Relaxed structures: Y3GeTe2

One point defect at a time was put into Y3GeTe2: Y vacancy (site 1 of 2); Y vacancy (site 2 of 2); Te vacancy. The perfect cell has 30 atoms. Its lattice was held, and the atoms relaxed.

A neutral Y vacancy (site 1 of 2) in Y3GeTe2 (Immm), 30-atom cell, relaxed in r2SCAN:
{"group": "C2/m", "cell": {"a": 14.186, "b": 13.088, "c": 10.48, "beta": 119.42}, "sites": [["Ge", "2c", 0, 0, 0.5], ["Ge", "4i", 0.1014, 0.5, 0.9025], ["Ge", "4i", 0.2136, 0, 0.3182], ["Te", "4h", 0, 0.3244, 0.5], ["Te", "8j", 0.0992, 0.1728, 0.8993], ["Te", "8j", 0.2004, 0.3282, 0.2994], ["Y", "4g", 0, 0.3507, 0], ["Y", "4i", 0.0948, 0.5, 0.3948], ["Y", "4i", 0.1961, 0, 0.801], ["Y", "8j", 0.102, 0.1446, 0.3968], ["Y", "8j", 0.2017, 0.353, 0.8014]]}

A neutral Y vacancy (site 1 of 2) in Y3GeTe2 (Immm), 30-atom cell, relaxed in PBEsol:
{"group": "C2/m", "cell": {"a": 13.996, "b": 12.871, "c": 10.34, "beta": 119.39}, "sites": [["Ge", "2c", 0, 0, 0.5], ["Ge", "4i", 0.1011, 0.5, 0.9024], ["Ge", "4i", 0.2123, 0, 0.3146], ["Te", "4h", 0, 0.3237, 0.5], ["Te", "8j", 0.0979, 0.1702, 0.901], ["Te", "8j", 0.2004, 0.3279, 0.2995], ["Y", "4g", 0, 0.3488, 0], ["Y", "4i", 0.0951, 0.5, 0.3953], ["Y", "4i", 0.1969, 0, 0.8008], ["Y", "8j", 0.1021, 0.1467, 0.3973], ["Y", "8j", 0.2004, 0.3501, 0.8016]]}

A neutral Y vacancy (site 2 of 2) in Y3GeTe2 (Immm), 30-atom cell, relaxed in r2SCAN:
29
Lattice="-6.4141 -3.0285 -6.5438 -6.4141 -3.0285 6.5438 -8.5522 6.0569 0" pbc="T T T"
Y -8.552 0 -4.715
Y -12.859 -0.021 -4.589
Te -8.556 -3.026 -4.289
Te -12.828 3.028 -4.288
Te -14.968 -0.087 -2.253
Te -10.663 0.022 -2.26
Te -6.442 -0.022 -2.26
Y -10.716 -3.02 -1.905
Y -14.958 2.962 -1.917
Y -10.699 3.095 -1.917
Y -12.841 -5.99 -0.021
Ge -12.785 -3.035 0.015
Ge -8.543 -3.04 -0.004
Y -17.091 -0.067 -0.021
Y -12.821 -0.061 -0.012
Y -8.552 0 0.034
Y -4.284 0.061 -0.012
Ge -12.828 3.028 0.007
Ge -8.562 3.04 -0.004
Ge -4.319 3.035 0.015
Y -6.427 -3.009 1.932
Y -10.678 3.009 1.932
Y -10.659 -3.008 1.955
Te -10.69 0.007 2.248
Te -6.415 -0.007 2.248
Te -14.963 -0.003 2.255
Te -8.551 -2.942 4.291
Te -12.828 3.028 4.281
Y -12.802 -0.008 4.639

A neutral Y vacancy (site 2 of 2) in Y3GeTe2 (Immm), 30-atom cell, relaxed in PBEsol:
29
Lattice="-6.3274 -2.9891 -6.4354 -6.3274 -2.9891 6.4354 -8.4365 5.9782 0" pbc="T T T"
Y -8.436 0 -4.58
Y -12.661 -0.017 -4.506
Te -8.438 -2.991 -4.212
Te -12.655 2.989 -4.22
Te -14.747 -0.132 -2.22
Te -10.522 0.034 -2.226
Te -6.351 -0.034 -2.226
Y -10.565 -2.977 -1.909
Y -14.755 2.903 -1.913
Y -10.554 3.075 -1.913
Y -12.671 -5.935 -0.023
Ge -12.652 -2.993 -0.021
Ge -8.432 -3.001 -0.007
Y -16.857 -0.044 -0.023
Y -12.636 -0.035 0.004
Y -8.436 0 0.024
Y -4.237 0.035 0.004
Ge -12.655 2.989 0.011
Ge -8.441 3.001 -0.007
Y -10.539 -2.972 1.93
Y -6.344 -2.971 1.929
Y -10.529 2.971 1.929
Te -14.762 0.002 2.224
Te -10.513 0.004 2.243
Te -6.36 -0.004 2.243
Te -8.453 -2.857 4.215
Te -12.655 2.989 4.207
Y -12.635 -0.013 4.526
Ge -10.549 0.003 6.415

A neutral Te vacancy in Y3GeTe2 (Immm), 30-atom cell, relaxed in r2SCAN:
29
Lattice="-6.4141 -3.0285 -6.5438 -6.4141 -3.0285 6.5438 -8.5522 6.0569 0" pbc="T T T"
Y -6.424 -3.021 -6.542
Y -12.811 -0.109 -4.623
Y -8.559 0.029 -4.625
Te -8.58 -3.022 -4.286
Te -12.83 2.959 -4.288
Te -14.956 -0.011 -2.269
Te -6.414 0 -2.302
Te -10.669 -0.012 -2.241
Y -10.69 -3.029 -1.917
Y -6.41 -3.024 -1.912
Y -10.69 3.028 -1.918
Ge -12.828 -3.028 -0.013
Ge -8.561 -3.023 -0.009
Y -17.104 0 0
Y -12.818 -0.007 0.002
Y -8.482 -0.003 0.017
Y -4.346 0.003 0.017
Ge -12.836 3.037 0.009
Ge -8.545 3.02 0.009
Y -10.683 -3.058 1.918
Y -6.432 -2.919 1.921
Y -10.69 3.028 1.9
Te -10.663 -0.007 2.257
Te -14.965 0.07 2.256
Te -8.573 -3.017 4.303
Te -12.838 3.039 4.275
Y -12.833 -0.004 4.631
Y -8.552 0.001 4.627
Ge -10.681 -0.006 6.535

A neutral Te vacancy in Y3GeTe2 (Immm), 30-atom cell, relaxed in PBEsol:
29
Lattice="-6.3274 -2.9891 -6.4354 -6.3274 -2.9891 6.4354 -8.4365 5.9782 0" pbc="T T T"
Y -12.63 -0.115 -4.522
Y -8.444 0.036 -4.523
Te -8.459 -2.979 -4.211
Te -12.654 2.908 -4.214
Te -6.327 0 -2.255
Te -14.754 -0.008 -2.235
Te -10.519 -0.01 -2.2
Y -10.557 -2.992 -1.918
Y -6.323 -2.985 -1.909
Y -10.546 2.989 -1.908
Y -12.663 -5.968 0.002
Ge -12.655 -2.989 -0.008
Ge -8.451 -2.984 -0.017
Y -16.873 0 -0.003
Y -12.646 -0.01 0.002
Y -8.381 -0.003 0.018
Y -4.274 0.003 0.018
Ge -12.666 2.998 0.011
Ge -8.425 2.98 0.011
Y -10.538 -3.025 1.913
Y -6.352 -2.874 1.914
Y -10.546 2.989 1.897
Te -10.524 -0.011 2.224
Te -14.764 0.081 2.221
Te -8.463 -2.979 4.235
Te -12.665 2.997 4.2
Y -12.659 -0.004 4.526
Y -8.425 0.003 4.518
Ge -10.531 -0.006 6.418
